Relaxed surfaces of InSeAs (Pnma)

Miller indices refer to the conventional cell with roughly a = 15.7 Å, b = 4.0 Å, c = 5.1 Å. A slab's termination, or an adsorbate's site, needn't be the most stable one. Unless it was free, the lattice is the bulk crystal's, which may come from another functional.

A (212) slab (24 As, 24 In and 24 Se atoms), relaxed in r2SCAN+rVV10:
72
Lattice="9.3347 0 0 -2.8067 16.4837 0 0 0 26.5553" pbc="T T F"
Se 2.271 1.01 7.441
Se 0.949 9.76 7.398
As 1.352 16.016 7.472
As 3.745 6.644 7.784
As 1.696 5.663 8.271
In -0.095 12.099 8.283
In 3.328 9.123 8.467
In 2.845 3.22 8.71
Se 5.359 3.532 8.89
Se 4.006 11.629 8.894
In 5.745 0.99 9.037
Se 8.291 0.807 9.247
Se 6.752 8.948 9.236
As 0.89 14.348 9.291
In 6.632 11.662 9.396
In -0.008 8.725 9.622
As -1.473 15.069 9.597
As 7.73 5.409 10.069
As 0.704 6.352 10.457
In 8.555 2.964 10.582
Se 0.508 11.011 10.976
In 2.257 0.423 11.184
Se 1.827 2.993 11.167
Se 3.447 8.571 11.351
In 3.15 11.219 11.413
As 7.032 13.48 11.37
As 4.719 14.451 11.404
Se 4.872 0.293 11.532
In 6.077 8.229 11.682
As 4.424 4.979 12.09
As 6.812 5.833 12.403
In 5.264 2.588 12.668
Se 6.449 10.528 12.898
Se 7.855 2.434 13.129
In 5.461 16.329 13.055
As 3.767 12.976 13.238
As 1.389 13.878 13.317
Se 0.108 7.937 13.426
In -0.305 10.525 13.5
Se -1.293 16.326 13.657
In 2.698 7.782 13.887
As 1.151 4.537 14.152
As 3.539 5.392 14.465
In 1.885 2.141 14.874
Se 3.091 10.077 15.023
In 2.006 15.635 15.143
Se 4.515 1.799 15.204
As 0.437 12.403 15.151
As -1.876 13.374 15.185
Se 6.135 7.377 15.388
In 5.705 9.947 15.371
Se 4.648 15.843 15.579
In -0.593 7.406 15.973
As 7.258 4.018 16.098
As 0.233 4.961 16.486
In 7.97 1.646 16.933
As 6.629 11.785 16.958
In -1.476 15.192 17.159
Se 1.211 1.422 17.319
Se -0.329 9.563 17.308
As 4.266 12.506 17.264
In 2.218 9.38 17.518
Se 2.604 6.838 17.665
Se 1.15 15.225 17.661
In 5.118 7.15 17.846
In 4.635 1.247 18.088
As 6.266 4.707 18.284
In 5.251 14.755 18.272
As 4.217 3.727 18.771
Se 5.691 9.361 19.114
As 3.804 10.838 19.084
Se 7.014 0.61 19.157

A (212) slab (24 As, 24 In and 24 Se atoms), relaxed in r2SCAN+rVV10:
72
Lattice="9.3347 0 0 -2.8067 16.4837 0 0 0 26.5553" pbc="T T F"
Se 0.942 9.764 7.4
Se 2.252 1.025 7.456
As 1.325 16.028 7.47
As 3.797 6.629 7.867
As 1.689 5.684 8.231
In -0.092 12.086 8.304
In 3.333 9.124 8.444
In 2.827 3.258 8.703
Se 5.348 3.534 8.89
Se 4.008 11.631 8.911
In 5.73 0.995 9.029
Se 8.276 0.802 9.238
Se 6.76 8.942 9.235
As 0.865 14.359 9.287
In 6.63 11.646 9.413
In 0.003 8.707 9.631
As -1.486 15.076 9.618
As 7.735 5.41 10.062
As 0.715 6.332 10.452
In 8.55 2.961 10.571
Se 0.518 11.005 10.98
In 2.258 0.438 11.192
Se 1.82 2.999 11.167
Se 3.449 8.563 11.362
In 3.159 11.204 11.428
As 7.027 13.483 11.381
As 4.717 14.451 11.413
Se 4.869 0.293 11.526
In 6.078 8.218 11.677
As 4.424 4.98 12.088
As 6.816 5.825 12.398
In 5.261 2.588 12.666
Se 6.45 10.522 12.892
Se 7.853 2.436 13.123
In 5.46 16.335 13.057
As 3.767 12.978 13.245
As 1.389 13.876 13.311
Se 0.11 7.935 13.432
In -0.304 10.519 13.498
Se -1.294 16.332 13.664
In 2.702 7.782 13.889
As 1.146 4.545 14.158
As 3.539 5.391 14.467
In 1.885 2.152 14.879
Se 3.093 10.077 15.03
As 0.439 12.403 15.142
In 1.997 15.65 15.127
Se 4.514 1.808 15.194
As -1.871 13.371 15.174
Se 6.142 7.371 15.388
In 5.705 9.933 15.363
Se 4.638 15.849 15.576
In -0.587 7.409 15.985
As 7.247 4.038 16.103
As 0.227 4.961 16.493
In 7.96 1.663 16.924
As 6.642 11.778 16.937
In -1.474 15.208 17.142
Se 1.203 1.429 17.32
Se -0.314 9.568 17.318
As 4.291 12.495 17.269
In 2.233 9.375 17.527
Se 1.148 15.224 17.644
Se 2.615 6.836 17.665
In 5.135 7.112 17.852
In 4.63 1.247 18.111
As 6.273 4.686 18.324
In 5.248 14.768 18.251
As 4.165 3.741 18.688
Se 5.71 9.345 19.099
As 3.831 10.827 19.085
Se 7.021 0.606 19.155

A (401) slab (16 As, 16 In and 16 Se atoms), relaxed in r2SCAN+rVV10:
48
Lattice="3.9031 0 0 0 25.9341 0 0 0 27.038" pbc="T T F"
As 2.927 4.047 7.523
Se 0.976 2.553 7.739
Se 2.927 25.588 8.04
In 0.976 12.274 8.187
As 0.976 21.368 8.18
In 0.976 23.948 8.487
Se 0.976 17.359 9.219
Se 2.927 14.144 9.313
As 2.927 21.364 9.831
In 2.927 4.849 10.013
In 0.976 1.421 10.213
In 2.927 18.758 10.207
As 2.927 9.658 10.498
As 0.976 11.237 10.797
In 0.976 15.117 10.804
Se 0.976 6.354 10.883
As 0.976 24.893 11.167
Se 2.927 2.693 11.5
Se 0.976 21.279 12.61
Se 2.927 17.792 12.667
As 2.927 25.19 12.756
In 2.927 9.328 13.079
In 0.976 5.599 13.443
As 0.976 14.972 13.473
As 2.927 13.315 13.565
In 2.927 22.688 13.595
In 0.976 18.958 13.959
As 0.976 3.096 14.282
Se 2.927 7.007 14.428
Se 0.976 10.494 14.371
Se 0.976 25.593 15.538
As 2.927 3.393 15.871
In 2.927 13.169 16.234
As 2.927 17.05 16.241
Se 2.927 21.932 16.154
As 0.976 18.628 16.54
In 2.927 0.931 16.825
In 0.976 9.528 16.831
In 0.976 23.438 17.025
As 0.976 6.922 17.207
Se 0.976 14.142 17.725
Se 2.927 10.927 17.819
In 2.927 4.338 18.551
As 2.927 6.918 18.858
In 2.927 16.012 18.851
Se 0.976 2.698 18.998
Se 2.927 25.733 19.299
As 0.976 24.239 19.515

A (221) slab (28 As, 28 In and 28 Se atoms), relaxed in r2SCAN+rVV10:
84
Lattice="10.9559 0 0 1.3905 16.3307 0 0 0 26.5247" pbc="T T F"
As 0.856 1.71 7.061
Se 1.628 3.881 7.134
Se 5.497 6.461 7.468
In 6.307 15.881 7.597
As 5.67 10.049 7.779
As 8.106 9.482 7.907
Se 5.964 12.412 7.909
In 1.431 10.537 8.042
Se 9.167 14.915 8.179
In 5.837 4.049 8.263
In 8.234 7.015 8.691
Se 8.426 4.414 8.92
As 0.527 0.957 9.189
As 4.793 1.964 9.22
Se 11.101 7.108 9.206
In 8.171 12.77 9.253
As 9.62 10.582 9.488
In 1.108 4.667 9.585
In 11.295 15.131 9.611
As 4.027 9.75 9.669
In 4.591 7.217 9.83
Se 1.532 12.819 9.823
Se 4.599 15.417 10.112
As 6.812 1.451 10.534
Se 3.491 5.062 10.768
As 11.057 2.6 10.918
In 3.866 13.091 11.012
Se 6.897 7.307 11.2
As 5.445 10.976 11.286
In 7.721 4.79 11.484
In 6.763 15.825 11.482
In 10.663 7.791 11.709
Se 7.622 13.369 11.796
As 9.237 10.007 11.905
Se 10.792 15.859 12.121
As 2.097 1.94 12.275
As 6.276 2.921 12.523
Se 10.042 5.348 12.59
As 11.24 11.192 12.919
In 10.001 13.49 12.896
Se 2.008 8.018 12.998
In 2.257 16.124 13.237
In 2.694 5.501 13.288
Se 2.943 13.607 13.527
In 5.905 8.134 13.629
As 4.667 10.432 13.606
Se 5.865 16.276 13.934
As 8.24 2.373 14.001
As 1.463 3.354 14.25
Se 5.115 5.766 14.404
As 6.669 11.618 14.62
Se 8.284 8.256 14.729
In 5.243 13.834 14.816
In 6.796 0.504 15.041
In 9.144 5.8 15.042
As 10.462 10.649 15.238
Se 9.009 14.317 15.324
In 1.085 8.533 15.513
As 3.459 2.694 15.607
Se 0.069 0.232 15.756
As 7.704 3.843 15.991
Se 11.308 6.208 16.413
Se 3.419 8.806 16.702
In 11.316 14.407 16.695
In 2.452 0.627 16.94
In 4.611 6.494 16.913
As 11.88 11.875 16.855
As 6.287 11.043 17.037
As 9.724 3.33 17.305
As 3.033 4.337 17.336
In 7.736 8.854 17.272
Se 4.806 14.516 17.318
Se 6.091 0.88 17.605
In 7.673 14.61 17.834
In 8.679 1.245 18.261
Se 6.74 6.71 18.345
In 3.519 11.088 18.483
Se 9.943 9.213 18.616
As 7.8 12.143 18.617
As 10.237 11.576 18.746
In 9.6 5.744 18.927
Se 10.409 15.164 19.057
Se 1.933 1.413 19.391
As 2.704 3.584 19.464

A (001) slab (8 As, 8 In and 8 Se atoms), relaxed in r2SCAN+rVV10 with the first 12 atoms held:
24
Lattice="3.9031 0 0 0 15.9182 0 0 0 27.0979" pbc="T T F"
In 0.976 2.667 11.505
As 2.927 15.438 11.59
Se 0.976 5.191 12.289
Se 2.927 10.728 12.25
As 0.976 0.48 12.949
In 2.927 13.251 13.034
In 2.927 5.292 14.064
As 0.976 8.439 14.149
Se 2.927 2.769 14.848
Se 0.976 13.15 14.809
As 2.927 7.479 15.508
In 0.976 10.627 15.593
Se 0.976 5.365 7.058
In 2.927 4.966 8.639
As 0.976 7.973 8.828
Se 2.927 2.576 9.748
As 2.927 7.099 10.266
In 0.976 9.753 10.773
In 0.976 1.794 16.325
As 2.927 15.058 16.832
Se 2.927 10.535 17.35
As 0.976 0.013 18.27
In 2.927 12.925 18.459
Se 0.976 13.324 20.04

A (100) slab (4 As, 4 In and 4 Se atoms), relaxed in r2SCAN+rVV10:
12
Lattice="3.9031 0 0 0 5.1185 0 0 0 27.8362" pbc="T T F"
Se 2.927 0.081 6.557
In 0.976 1.291 7.591
As 0.976 3.226 9.347
As 2.927 1.995 10.469
In 2.927 3.499 12.61
Se 0.976 0.15 12.699
Se 2.927 2.709 15.137
In 0.976 0.94 15.226
As 0.976 4.555 17.367
As 2.927 0.667 18.489
In 2.927 3.85 20.245
Se 0.976 2.64 21.279

A (610) slab (24 As, 24 In and 24 Se atoms), relaxed in r2SCAN+rVV10:
72
Lattice="5.1185 0 0 0 28.3164 0 0 0 26.5988" pbc="T T F"
In 0.228 9.49 6.65
In 2.331 23.648 6.65
Se 1.074 1.364 6.858
Se 1.485 15.522 6.858
As 0.844 4.973 7.828
As 1.715 19.131 7.828
As 4.764 2.891 8.132
As 2.913 17.049 8.132
Se 2.887 8.597 8.179
Se 4.79 22.755 8.179
In 1.682 13.629 8.572
In 0.878 27.787 8.572
Se 0.279 11.501 8.779
Se 2.28 25.659 8.779
In 4.34 6.594 9.148
In 3.337 20.752 9.148
As 0.687 2.177 10.293
In 1.907 9.961 10.276
As 1.873 16.336 10.293
In 0.652 24.119 10.276
As 4.377 0.121 10.5
Se 2.503 5.173 10.49
As 3.301 14.279 10.5
Se 0.056 19.331 10.49
Se 0.052 8.216 11.14
Se 2.507 22.374 11.14
In 4.168 3.567 11.745
In 3.51 17.725 11.745
As 1.908 13.168 12.257
As 0.651 27.327 12.257
As 3.236 11.055 12.352
As 4.442 25.213 12.352
In 1.737 6.753 12.506
In 0.823 20.911 12.506
Se 2.528 1.873 12.937
Se 0.032 16.032 12.937
Se 5.087 5.094 13.662
Se 2.591 19.252 13.662
In 4.296 0.214 14.093
In 3.382 14.372 14.093
As 1.883 10.07 14.247
As 0.676 24.228 14.247
As 3.211 7.957 14.342
As 4.467 22.115 14.342
In 1.608 3.4 14.854
In 0.951 17.558 14.854
Se 5.066 12.909 15.459
Se 2.611 27.067 15.459
Se 5.062 1.794 16.108
As 1.817 6.846 16.099
Se 2.616 15.952 16.108
As 0.742 21.004 16.099
As 3.246 4.789 16.306
In 3.211 11.164 16.323
As 4.432 18.948 16.306
In 4.466 25.322 16.323
In 1.781 0.373 17.451
In 0.778 14.531 17.451
Se 4.839 9.624 17.819
Se 2.839 23.783 17.819
In 3.437 7.496 18.027
In 4.241 21.654 18.027
Se 2.231 12.528 18.42
Se 0.328 26.686 18.42
As 2.205 4.076 18.467
As 0.354 18.234 18.467
As 3.403 1.994 18.771
As 4.274 16.152 18.771
Se 3.633 5.603 19.74
Se 4.044 19.761 19.74
In 4.891 11.635 19.949
In 2.787 25.794 19.949

A (312) slab (24 As, 24 In and 24 Se atoms), relaxed in r2SCAN+rVV10 with the first 30 atoms held:
72
Lattice="9.3347 0 0 0.4574 17.1643 0 0 0 26.6246" pbc="T T F"
Se 0.369 9.987 11.14
Se 3.404 7.341 11.226
As 4.425 3.746 11.454
As 7.03 12.304 11.515
In 6.01 7.092 11.573
In 2.975 9.926 11.562
In 5.217 1.266 11.756
As 4.653 13.219 11.813
In 8.709 15.596 11.766
As 6.802 4.612 11.874
Se 7.822 1.017 12.102
Se 1.98 15.535 12.189
Se 6.44 9.187 13.124
Se 9.475 6.54 13.211
As 1.161 2.946 13.439
In 9.045 9.126 13.547
As 3.766 11.503 13.5
In 2.746 6.292 13.557
In 1.953 0.465 13.741
As 1.389 12.418 13.798
In 5.445 14.796 13.751
As 3.538 3.811 13.859
Se 4.558 0.216 14.087
Se 8.051 14.734 14.174
Se 3.176 8.386 15.109
Se 6.211 5.74 15.196
As 7.231 2.145 15.424
In 8.817 5.491 15.542
In 5.781 8.325 15.532
As 0.502 10.702 15.485
Se 3.868 1.315 6.474
Se 7.081 11.463 7.095
Se 0.819 8.951 7.301
As 1.486 5.188 7.642
As 3.797 5.863 7.702
In 2.479 2.794 7.903
As 1.366 15.161 7.947
In 9.43 11.407 8.025
Se 8.899 16.886 8.079
In 5.863 1.026 8.165
In 3.239 8.324 8.212
Se 3.69 10.725 9.106
Se 6.637 8.136 9.229
As 7.668 4.463 9.515
In 6.317 10.797 9.459
In 9.212 7.89 9.556
As 0.836 13.361 9.614
In 8.432 1.885 9.666
In 2.715 16.455 9.788
As 7.772 14.061 9.883
As 0.593 5.394 10.002
Se 5.308 16.439 10.075
Se 1.756 1.857 10.218
As 7.478 11.614 15.639
As 0.25 3.017 15.822
In 8.506 16.832 15.76
In 2.102 13.919 15.852
Se 1.754 16.584 16.082
Se 4.734 13.909 16.184
In 4.829 4.447 16.948
Se 8.925 7.476 17.184
In 5.2 16.236 17.191
In 8.37 13.379 17.323
As 6.633 10.006 17.373
As 4.196 10.45 17.394
In 2.117 7.659 17.525
Se 2.521 5.045 17.608
As 4.037 1.465 17.699
As 6.257 2.404 17.725
Se 7.643 15.788 18.079
Se 1.383 13.21 18.227
As 3.945 8.836 18.992

A (312) slab (24 As, 24 In and 24 Se atoms), relaxed in r2SCAN+rVV10 with the first 30 atoms held:
72
Lattice="9.3347 0 0 0.4574 17.1643 0 0 0 26.6246" pbc="T T F"
Se 0.369 9.987 11.14
Se 3.404 7.341 11.226
As 4.425 3.746 11.454
As 7.03 12.304 11.515
In 6.01 7.092 11.573
In 2.975 9.926 11.562
In 5.217 1.266 11.756
As 4.653 13.219 11.813
In 8.709 15.596 11.766
As 6.802 4.612 11.874
Se 7.822 1.017 12.102
Se 1.98 15.535 12.189
Se 6.44 9.187 13.124
Se 9.475 6.54 13.211
As 1.161 2.946 13.439
In 9.045 9.126 13.547
As 3.766 11.503 13.5
In 2.746 6.292 13.557
In 1.953 0.465 13.741
As 1.389 12.418 13.798
In 5.445 14.796 13.751
As 3.538 3.811 13.859
Se 4.558 0.216 14.087
Se 8.051 14.734 14.174
Se 3.176 8.386 15.109
Se 6.211 5.74 15.196
As 7.231 2.145 15.424
In 8.817 5.491 15.542
In 5.781 8.325 15.532
As 0.502 10.702 15.485
Se 3.937 1.398 6.463
Se 7.082 11.47 7.099
Se 0.819 8.949 7.303
As 1.461 5.197 7.613
As 3.784 5.858 7.69
In 2.496 2.825 7.904
As 1.359 15.154 7.948
In 9.43 11.399 8.029
Se 8.897 16.902 8.069
In 5.873 0.992 8.178
In 3.242 8.318 8.21
Se 3.69 10.721 9.105
Se 6.638 8.135 9.23
As 7.659 4.468 9.51
In 6.315 10.795 9.46
In 9.214 7.884 9.558
As 0.835 13.359 9.614
In 8.44 1.894 9.673
In 2.705 16.453 9.788
As 7.772 14.059 9.883
As 0.594 5.383 9.987
Se 5.302 16.434 10.071
Se 1.762 1.859 10.205
As 7.479 11.615 15.642
As 0.252 3.015 15.821
In 8.504 16.833 15.763
In 2.104 13.92 15.851
Se 1.754 16.582 16.08
Se 4.735 13.912 16.185
In 4.855 4.445 16.972
Se 8.933 7.473 17.189
In 5.197 16.238 17.204
In 8.372 13.38 17.326
As 6.637 10.003 17.373
As 4.201 10.45 17.401
In 2.126 7.647 17.523
Se 2.536 5.038 17.605
As 4.038 1.471 17.692
As 6.271 2.391 17.738
Se 7.644 15.787 18.083
Se 1.387 13.205 18.225
As 3.949 8.831 18.994

A (611) slab (24 As, 24 In and 24 Se atoms), relaxed in r2SCAN+rVV10 with the first 28 atoms held:
72
Lattice="6.4369 0 0 1.3265 24.4985 0 0 0 26.0562" pbc="T T F"
In 3.235 11.134 10.819
In 2.383 15.198 10.798
In 2.539 2.475 11.203
In 4.717 22.909 11.225
Se 6.381 2.048 11.435
As 6.054 5.589 11.418
Se 2.122 22.613 11.611
As 1.235 17.285 11.891
As 3.499 18.462 12.148
Se 2.612 13.135 12.429
As 3.79 5.66 12.621
Se 3.463 9.202 12.604
In 0.868 8.775 12.836
In 6.453 12.839 12.814
In 0.172 0.115 13.22
In 2.35 20.549 13.242
As 3.687 3.23 13.435
Se 5.34 24.187 13.452
Se 6.192 20.254 13.628
As 5.305 14.926 13.908
As 1.132 16.103 14.165
Se 6.682 10.776 14.445
As 1.423 3.301 14.638
Se 1.097 6.843 14.621
In 4.087 10.48 14.831
In 4.938 6.416 14.853
In 5.569 22.255 15.237
In 6.42 18.19 15.259
In 2.242 3.35 6.819
Se 4.639 6.486 7.065
As 4.447 10.892 7.285
Se 5.815 2.696 7.575
In 5.734 8.619 7.876
Se 7.377 18.892 8.046
As 6.464 21.162 8.332
Se 1.694 14.203 8.44
As 2.241 10.567 8.527
In 5.99 12.796 8.597
As 1.692 8.081 8.962
As 1.859 22.682 9.042
In 5.03 4.838 9.052
In 5.819 0.722 9.21
Se 2.457 4.39 9.447
In 5.546 17.629 9.402
Se 3.19 0.412 9.576
As 3.723 19.485 9.923
Se 4.95 15.204 10.052
As 5.821 20.647 10.631
As 6.117 7.983 10.676
Se 5.905 11.35 10.826
Se 2.899 22.039 15.23
As 1.36 0.907 15.38
As 2.982 12.742 15.425
Se 3.853 18.184 16.004
As 5.081 13.903 16.133
Se 4.288 8.479 16.48
Se 5.02 4.5 16.609
In 3.258 15.759 16.654
In 1.658 8.169 16.846
In 2.447 4.052 17.005
As 6.945 10.707 17.015
As 5.785 0.809 17.094
In 2.814 20.592 17.46
As 6.563 22.822 17.529
Se 7.11 19.185 17.616
As 2.339 12.227 17.724
Se 1.426 14.496 18.01
In 1.743 0.271 18.18
Se 1.662 6.194 18.481
As 4.356 22.497 18.771
Se 2.838 2.404 18.991
In 5.235 5.54 19.237

A (601) slab (40 As, 40 In and 40 Se atoms), relaxed in r2SCAN+rVV10 with the first 44 atoms held:
120
Lattice="7.8062 0 0 0 34.5913 0 0 0 25.9298" pbc="T T F"
As 2.927 15.081 10.723
As 6.83 15.081 10.723
As 0.976 0.499 11.048
As 4.879 0.499 11.048
In 2.927 10.812 10.974
In 6.83 10.812 10.974
In 2.927 29.022 11.448
In 6.83 29.022 11.448
Se 2.927 24.013 11.693
Se 6.83 24.013 11.693
Se 0.976 12.342 11.881
Se 4.879 12.342 11.881
In 0.976 7.333 12.126
In 4.879 7.333 12.126
As 2.927 1.264 12.526
As 6.83 1.264 12.526
In 0.976 25.542 12.6
In 4.879 25.542 12.6
Se 2.927 8.955 12.854
Se 6.83 8.955 12.854
As 0.976 21.274 12.851
As 4.879 21.274 12.851
As 2.927 19.625 13.078
As 6.83 19.625 13.078
Se 0.976 31.944 13.076
Se 4.879 31.944 13.076
In 2.927 15.357 13.33
In 6.83 15.357 13.33
As 0.976 5.044 13.404
As 4.879 5.044 13.404
In 2.927 33.567 13.803
In 6.83 33.567 13.803
Se 2.927 28.557 14.049
Se 6.83 28.557 14.049
Se 0.976 16.886 14.236
Se 4.879 16.886 14.236
In 0.976 11.877 14.482
In 4.879 11.877 14.482
As 2.927 5.808 14.881
As 6.83 5.808 14.881
In 0.976 30.087 14.956
In 4.879 30.087 14.956
As 0.976 25.818 15.207
As 4.879 25.818 15.207
As 3.75 26.438 7.448
As 5.984 26.457 7.454
Se 0.976 4.353 7.606
Se 4.879 4.354 7.606
Se 2.929 0.678 7.729
Se 6.831 0.677 7.729
In 1.048 17.664 8.148
In 4.807 17.738 8.116
As 2.927 10.962 8.345
As 6.83 10.975 8.344
As 0.979 12.511 8.295
As 4.875 12.51 8.295
Se 0.968 22.98 8.328
Se 4.892 22.683 8.352
In 0.977 33.808 8.531
In 4.88 33.805 8.532
As 0.974 31.181 8.791
As 4.877 31.178 8.792
In 2.928 5.765 8.901
In 6.83 5.765 8.901
In 3.044 24.428 9.042
In 6.715 24.453 9.045
Se 2.89 19.593 9.136
Se 6.866 19.488 9.164
Se 0.976 7.608 9.506
Se 4.879 7.608 9.506
In 4.879 2.818 9.749
In 0.976 2.818 9.75
In 0.953 21.071 10.192
In 4.898 20.912 10.254
As 2.923 31.45 10.401
As 6.831 31.45 10.402
As 0.966 16.67 10.736
As 4.889 16.673 10.705
Se 0.976 27.399 10.673
Se 4.879 27.427 10.752
Se 2.928 4.195 11.021
Se 6.83 4.195 11.021
Se 0.976 2.113 14.909
Se 4.879 2.113 14.909
Se 2.927 13.473 15.177
As 2.917 24.225 15.224
As 6.841 24.229 15.192
Se 6.831 13.5 15.257
As 0.971 9.449 15.528
As 4.878 9.449 15.528
In 6.854 19.824 15.739
In 2.909 19.983 15.678
In 2.927 3.49 16.18
In 6.831 3.489 16.18
Se 2.927 33.291 16.424
Se 6.831 33.29 16.424
Se 4.916 21.278 16.833
Se 0.941 21.402 16.782
In 1.091 16.437 16.884
In 4.763 16.467 16.888
In 0.976 0.542 17.029
In 4.879 0.542 17.029
As 2.925 9.721 17.138
As 6.828 9.719 17.138
In 2.929 7.094 17.398
In 6.833 7.091 17.399
Se 6.84 17.911 17.602
Se 2.912 18.207 17.576
As 2.931 28.387 17.635
As 6.827 28.385 17.634
As 0.976 29.921 17.586
As 4.879 29.934 17.585
In 3.005 23.16 17.807
In 6.753 23.226 17.77
Se 0.979 5.63 18.201
Se 4.88 5.631 18.202
Se 2.928 1.954 18.324
Se 6.831 1.955 18.324
As 1.824 14.433 18.474
As 4.059 14.455 18.482

A (601) slab (40 As, 40 In and 40 Se atoms), relaxed in r2SCAN+rVV10 with the first 44 atoms held:
120
Lattice="7.8062 0 0 0 34.5913 0 0 0 25.9298" pbc="T T F"
As 2.927 15.081 10.723
As 6.83 15.081 10.723
As 0.976 0.499 11.048
As 4.879 0.499 11.048
In 2.927 10.812 10.974
In 6.83 10.812 10.974
In 2.927 29.022 11.448
In 6.83 29.022 11.448
Se 2.927 24.013 11.693
Se 6.83 24.013 11.693
Se 0.976 12.342 11.881
Se 4.879 12.342 11.881
In 0.976 7.333 12.126
In 4.879 7.333 12.126
As 2.927 1.264 12.526
As 6.83 1.264 12.526
In 0.976 25.542 12.6
In 4.879 25.542 12.6
Se 2.927 8.955 12.854
Se 6.83 8.955 12.854
As 0.976 21.274 12.851
As 4.879 21.274 12.851
As 2.927 19.625 13.078
As 6.83 19.625 13.078
Se 0.976 31.944 13.076
Se 4.879 31.944 13.076
In 2.927 15.357 13.33
In 6.83 15.357 13.33
As 0.976 5.044 13.404
As 4.879 5.044 13.404
In 2.927 33.567 13.803
In 6.83 33.567 13.803
Se 2.927 28.557 14.049
Se 6.83 28.557 14.049
Se 0.976 16.886 14.236
Se 4.879 16.886 14.236
In 0.976 11.877 14.482
In 4.879 11.877 14.482
As 2.927 5.808 14.881
As 6.83 5.808 14.881
In 0.976 30.087 14.956
In 4.879 30.087 14.956
As 0.976 25.818 15.207
As 4.879 25.818 15.207
As 3.758 26.456 7.454
As 5.993 26.46 7.455
Se 0.976 4.353 7.607
Se 4.879 4.353 7.607
Se 2.928 0.682 7.734
Se 6.829 0.682 7.734
In 0.997 17.674 8.141
In 4.858 17.738 8.099
As 2.927 10.975 8.346
As 6.831 10.977 8.345
As 0.976 12.52 8.295
As 4.879 12.52 8.298
Se 0.974 22.983 8.329
Se 4.88 22.694 8.36
In 0.975 33.807 8.53
In 4.879 33.804 8.53
As 0.976 31.18 8.79
As 4.879 31.177 8.79
In 2.928 5.766 8.901
In 6.831 5.767 8.902
In 3.039 24.445 9.044
In 6.718 24.45 9.043
Se 2.893 19.564 9.133
Se 6.867 19.551 9.103
Se 0.976 7.608 9.505
Se 4.879 7.608 9.505
In 4.879 2.818 9.75
In 0.976 2.819 9.751
In 0.967 21.066 10.191
In 4.89 20.91 10.252
As 2.926 31.45 10.401
As 6.832 31.45 10.401
As 0.974 16.674 10.724
As 4.881 16.679 10.691
Se 0.976 27.406 10.669
Se 4.879 27.426 10.757
Se 2.928 4.196 11.023
Se 6.83 4.196 11.023
Se 0.976 2.112 14.907
Se 4.878 2.112 14.907
Se 2.927 13.473 15.173
As 2.925 24.22 15.239
As 6.832 24.225 15.205
Se 6.83 13.493 15.261
As 0.975 9.449 15.529
As 4.88 9.449 15.529
In 6.839 19.831 15.739
In 2.917 19.988 15.678
In 2.927 3.49 16.181
In 6.83 3.489 16.179
Se 2.927 33.29 16.424
Se 6.83 33.291 16.424
Se 0.94 21.342 16.835
Se 4.913 21.328 16.806
In 1.088 16.446 16.886
In 4.767 16.452 16.886
In 0.976 0.541 17.028
In 4.878 0.541 17.028
As 2.928 9.722 17.14
As 6.831 9.719 17.14
In 2.927 7.095 17.4
In 6.831 7.092 17.4
Se 6.832 17.913 17.601
Se 2.926 18.202 17.57
As 2.927 28.38 17.634
As 6.83 28.38 17.636
As 0.975 29.923 17.585
As 4.879 29.925 17.584
In 2.948 23.16 17.829
In 6.809 23.222 17.784
Se 0.977 5.626 18.196
Se 4.878 5.626 18.196
Se 2.927 1.954 18.323
Se 6.83 1.954 18.322
As 1.813 14.437 18.475
As 4.048 14.441 18.475

A (101) slab (12 As, 12 In and 12 Se atoms), relaxed in r2SCAN+rVV10 with the first 18 atoms held:
36
Lattice="3.9031 0 0 0 16.7209 0 0 0 30.6168" pbc="T T F"
In 2.927 0.045 11.98
Se 2.927 5.775 12.043
Se 2.927 14.124 12.006
Se 0.976 0.492 13.701
Se 0.976 8.864 13.738
In 0.976 6.222 13.764
As 0.976 12.527 14.515
As 2.927 3.252 14.809
In 0.976 15.051 15.22
In 2.927 9.504 15.397
As 0.976 4.582 15.808
As 2.927 12.029 16.102
In 2.927 1.612 16.853
Se 2.927 7.342 16.916
Se 2.927 15.691 16.879
Se 0.976 2.059 18.574
In 0.976 7.789 18.637
Se 0.976 10.431 18.611
Se 2.927 3.893 6.88
In 0.976 4.264 8.425
Se 0.976 7.068 8.593
As 0.976 10.678 9.559
As 2.927 1.54 9.813
In 2.927 7.593 10.18
As 0.976 2.915 10.753
In 0.976 12.818 10.953
As 2.927 10.071 11.132
As 0.976 14.484 19.485
In 2.927 11.737 19.664
As 2.927 4.919 19.863
In 0.976 0.241 20.437
As 0.976 6.294 20.803
As 2.927 13.877 21.058
Se 2.927 0.766 22.024
In 2.927 3.571 22.191
Se 0.976 3.941 23.736

A (311) slab (20 As, 20 In and 20 Se atoms), relaxed in r2SCAN+rVV10:
60
Lattice="6.4369 0 0 0.6632 18.4414 0 0 0 28.938" pbc="T T F"
Se 2.024 8.28 7.156
Se 4.96 10.456 8.338
In 1.073 10.272 8.43
As 1.641 14.205 8.834
In 1.763 6.844 9.244
In 3.367 1.266 9.275
Se 6.212 15.771 9.51
As 1.034 2.919 9.6
Se 5.586 6.626 9.736
As 2.875 4.498 9.919
As 1.878 12.132 10.196
In 3.616 15.251 10.328
In 4.908 9.102 10.515
Se 2.315 8.787 11.013
As 6.04 12.392 11.163
Se 3.067 17.677 11.185
In 6.897 17.587 11.395
As 4.87 1.406 11.835
In 5.814 5.163 11.894
As 0.506 2.779 11.982
Se 3.145 4.989 12.39
As 5.985 10.337 12.614
Se 3.528 14.092 12.739
In 0.859 13.815 12.972
In 2.442 7.518 13.282
Se 6.326 7.068 13.664
As 3.784 10.849 13.735
Se 6.704 16.288 13.704
In 4.097 16.237 14.112
As 4.554 1.133 14.367
As 2.26 0.071 14.571
In 3.38 3.409 14.826
Se 0.773 3.357 15.234
As 3.693 8.796 15.203
Se 1.151 12.577 15.274
In 5.036 12.127 15.656
In 6.618 5.83 15.966
Se 3.949 5.553 16.199
As 1.492 9.308 16.324
Se 4.332 14.656 16.548
In 1.664 14.482 17.044
As 6.971 16.866 16.956
As 2.608 18.239 17.103
In 0.58 2.058 17.543
Se 4.41 1.969 17.753
As 1.437 7.254 17.775
Se 5.162 10.859 17.925
In 2.569 10.544 18.423
In 3.861 4.395 18.61
As 5.599 7.513 18.742
As 4.602 15.147 19.019
Se 1.891 13.019 19.202
As 6.443 16.726 19.338
Se 1.265 3.874 19.428
In 5.714 12.801 19.694
In 4.111 18.379 19.663
As 5.837 5.44 20.104
In 6.405 9.374 20.508
Se 2.517 9.189 20.6
Se 5.453 11.365 21.782
